Relaxed structures: Fm-3m LaBi(100) on Fm-3m Cs2ZrCl6(100)

5 cells of LaBi(100) on 2 of Cs2ZrCl6(100), with [031] along [001]; the film is strained by −1.6% and −1.6% in the plane and +0.4% along its normal. The learned potential PET-MAD placed the film on the substrate, for up to three pairs of terminations. DFT then relaxed up to 6 Å on each side of the interface, with the rest of the substrate held and the rest of the film rigid, and the same atoms of each slab alone.

The interface (20 Bi, 48 Cl, 16 Cs, 20 La and 8 Zr atoms), relaxed in r2SCAN+rVV10:
112
Lattice="7.2954 7.2954 0 -7.2954 7.2954 0 0 0 48" pbc="T T F"
Cl 3.64 3.64 7.097
Cl 3.64 10.936 7.097
Cs -3.661 7.294 7.337
Cs 3.635 7.294 7.337
Zr -3.645 3.646 9.591
Cl -1.909 5.397 9.608
Cl 1.902 5.39 9.616
Cl 5.387 5.397 9.608
Cl -5.385 9.187 9.621
Cl -1.909 9.186 9.61
Cl 1.91 9.187 9.621
Cl 5.386 9.186 9.61
Zr -3.645 10.941 9.591
Cl 1.902 12.685 9.616
Cl -3.642 3.646 12.068
Cl -3.642 10.942 12.068
Cs 0.006 3.647 12.195
Cs 0.006 10.942 12.195
Cs -3.646 7.293 12.25
Cs 3.65 7.293 12.25
Cl -0.002 7.291 12.354
Cl -0.002 14.587 12.354
Zr 0 0 14.829
Cl -1.75 1.75 14.829
Cl 1.75 1.75 14.829
Cl -5.546 5.546 14.829
Cl -1.75 5.546 14.829
Cl 1.75 5.546 14.829
Cl 5.546 5.546 14.829
Zr 0 7.295 14.829
Cl -1.75 9.045 14.829
Cl 1.75 9.045 14.829
Cl 0 0 17.303
Cl 0 7.295 17.303
Cs 0 3.648 17.408
Cs -3.648 7.295 17.408
Cs 3.648 7.295 17.408
Cs 0 10.943 17.408
Cl -3.648 3.648 17.513
Cl 3.648 3.648 17.513
Cl -1.898 1.898 19.987
Cl 1.898 1.898 19.987
Zr -3.648 3.648 19.987
Zr 3.648 3.648 19.987
Cl -5.398 5.397 19.987
Cl -1.898 5.397 19.987
Cl 1.898 5.397 19.987
Cl 5.397 5.397 19.987
Cl -1.898 9.193 19.987
Cl 1.898 9.193 19.987
Cs 0.006 3.648 22.516
Cl 3.659 3.669 22.462
Cs -3.648 7.286 22.535
Cl 3.634 10.922 22.462
Cs -0.002 10.945 22.586
Cs 3.645 7.307 22.669
Cl -0.021 7.377 22.717
Cl -0.008 14.524 22.725
Cl -1.789 5.485 24.962
Cl -5.479 9.059 24.963
Cl -1.692 1.7 25.197
Cl -5.504 5.513 25.169
Cl 1.719 5.644 25.151
Zr -7.186 7.299 25.183
Zr -0.135 7.294 25.179
Cl -1.823 9.072 25.153
Cl -1.674 12.891 25.337
Cl 1.638 9.013 25.354
Cs 0.109 3.649 27.202
Cs -0.018 10.953 27.505
Cl -0.484 7.081 27.689
Cl -6.877 7.491 27.717
Bi -4.572 5.086 30.791
La -1.627 6.612 30.78
La -6.055 7.991 30.788
Bi -3.117 9.52 30.769
Bi -0.199 3.657 30.918
Bi 5.619 6.541 30.902
Bi 1.286 8.074 30.92
La 2.727 5.132 31.066
La 4.178 9.481 31.053
La -0.201 10.953 31.228
La -0.198 3.655 34.229
La -4.559 5.141 34.2
Bi -1.656 6.575 34.191
La 5.647 6.591 34.246
Bi -6.035 8.032 34.195
La -3.132 9.464 34.196
Bi 2.726 5.105 34.289
La 1.254 8.018 34.252
Bi 4.175 9.502 34.286
Bi -0.2 10.951 34.364
Bi -0.201 3.655 37.552
Bi -4.578 5.114 37.552
La 2.721 5.114 37.594
La -1.656 6.573 37.594
Bi 5.635 6.573 37.552
La -6.033 8.032 37.594
Bi 1.258 8.032 37.552
Bi -3.119 9.491 37.552
La 4.18 9.491 37.594
La -0.197 10.95 37.594
La -0.198 3.662 40.77
La -4.575 5.121 40.77
La 5.638 6.58 40.77
La 1.261 8.039 40.77
La -3.116 9.499 40.77
Bi 2.719 5.12 40.9
Bi -1.658 6.579 40.9
Bi -6.036 8.038 40.9
Bi 4.178 9.497 40.9
Bi -0.199 10.956 40.9

The strained slab of Fm-3m LaBi(100) alone (20 Bi and 20 La atoms), relaxed in r2SCAN+rVV10:
40
Lattice="7.2954 7.2954 0 -7.2954 7.2954 0 0 0 23.04" pbc="T T F"
Bi -0.207 3.649 6.481
Bi -4.584 5.108 6.481
Bi 5.63 6.567 6.481
Bi 1.252 8.026 6.481
Bi -3.125 9.485 6.481
La 2.711 5.108 6.642
La -1.666 6.567 6.642
La -6.043 8.026 6.642
La 4.17 9.485 6.642
La -0.207 10.944 6.642
La -0.207 3.647 9.854
La -4.584 5.106 9.854
Bi 2.712 5.106 9.891
Bi -1.666 6.565 9.891
La 5.629 6.565 9.854
Bi -6.043 8.024 9.891
La 1.252 8.024 9.854
La -3.125 9.483 9.854
Bi 4.171 9.483 9.891
Bi -0.206 10.942 9.891
Bi -0.208 3.644 13.168
Bi -4.585 5.103 13.168
La 2.714 5.102 13.21
La -1.663 6.561 13.21
Bi 5.628 6.562 13.168
La -6.041 8.02 13.21
Bi 1.251 8.021 13.168
Bi -3.126 9.48 13.168
La 4.173 9.479 13.21
La -0.204 10.938 13.21
La -0.205 3.651 16.386
La -4.583 5.11 16.386
La 5.631 6.569 16.386
La 1.254 8.028 16.386
La -3.124 9.487 16.386
Bi 2.712 5.108 16.516
Bi -1.666 6.567 16.516
Bi -6.043 8.026 16.516
Bi 4.171 9.486 16.516
Bi -0.207 10.945 16.516
